Relaxed structures: TiPt5P

In TiPt5P, a fraction x of the Ti atoms was replaced by Al. Every composition used one cell of 14 atoms with 2 of these sites, and the atoms and the lattice relaxed.

TiPt5P (P4/mmm), relaxed in mBEEF (VASP):
{"group": "P4/mmm", "cell": {"a": 3.882, "c": 6.804}, "sites": [["P", "1d", 0.5, 0.5, 0.5], ["Pt", "1c", 0.5, 0.5, 0], ["Pt", "4i", 0, 0.5, 0.2882], ["Ti", "1a", 0, 0, 0]]}

TiAlPt10P2 (I4/mmm), relaxed in PBEsol (VASP):
{"group": "I4/mmm", "cell": {"a": 5.534, "c": 13.591}, "sites": [["Al", "2a", 0, 0, 0], ["P", "4d", 0, 0.5, 0.25], ["Pt", "4c", 0, 0.5, 0], ["Pt", "16m", 0.2488, 0.2488, 0.3563], ["Ti", "2b", 0, 0, 0.5]]}

TiAlPt10P2 (I4/mmm), relaxed in mBEEF (VASP):
{"group": "I4/mmm", "cell": {"a": 5.481, "c": 13.528}, "sites": [["Al", "2a", 0, 0, 0], ["P", "4d", 0, 0.5, 0.25], ["Pt", "4c", 0, 0.5, 0], ["Pt", "16m", 0.2491, 0.2491, 0.3559], ["Ti", "2b", 0, 0, 0.5]]}

AlPt5P (P4/mmm), relaxed in r2SCAN (VASP):
{"group": "P4/mmm", "cell": {"a": 3.917, "c": 6.833}, "sites": [["Al", "1a", 0, 0, 0], ["P", "1d", 0.5, 0.5, 0.5], ["Pt", "1c", 0.5, 0.5, 0], ["Pt", "4i", 0, 0.5, 0.287]]}

AlPt5P (P4/mmm), relaxed in mBEEF (VASP):
{"group": "P4/mmm", "cell": {"a": 3.861, "c": 6.754}, "sites": [["Al", "1a", 0, 0, 0], ["P", "1d", 0.5, 0.5, 0.5], ["Pt", "1c", 0.5, 0.5, 0], ["Pt", "4i", 0, 0.5, 0.287]]}
